Relaxed crystal structures

La3Rh3Si2 (Pnma), relaxed in r2SCAN:
{"group": "Pnma", "cell": {"a": 7.847, "b": 14.989, "c": 5.919}, "sites": [["La", "4c", 0.1568, 0.25, 0.1231], ["La", "8d", 0.024, 0.1077, 0.6503], ["Rh", "4c", 0.3181, 0.25, 0.542], ["Rh", "8d", 0.1543, 0.0379, 0.1039], ["Si", "8d", 0.1338, 0.5931, 0.8601]]}

LaSi (Cmcm), relaxed in r2SCAN:
{"group": "Cmcm", "cell": {"a": 4.61, "b": 13.471, "c": 6.648}, "sites": [["La", "4c", 0, 0.0517, 0.25], ["La", "4c", 0, 0.7755, 0.25], ["Si", "8f", 0, 0.409, 0.0638]]}

LaSi2 (P42/mmc), relaxed in r2SCAN:
{"group": "P4_2/mmc", "cell": {"a": 4.355, "c": 13.802}, "sites": [["La", "2c", 0, 0.5, 0], ["La", "2e", 0, 0, 0.25], ["Si", "4i", 0, 0.5, 0.415], ["Si", "4h", 0.5, 0.5, 0.1649]]}

LaSi2 (P4332), relaxed in r2SCAN:
{"group": "P4_332", "cell": {"a": 6.437}, "sites": [["La", "4a", 0.125, 0.125, 0.125], ["Si", "8c", 0.4226, 0.4226, 0.4226]]}
